Relaxed crystal structures

BaCu2F6 (I422), relaxed in HSE06:
{"group": "I422", "cell": {"a": 5.891, "c": 7.777}, "sites": [["Ba", "2a", 0, 0, 0], ["Cu", "4d", 0, 0.5, 0.25], ["F", "4c", 0, 0.5, 0], ["F", "8j", 0.2258, 0.7258, 0.25]]}
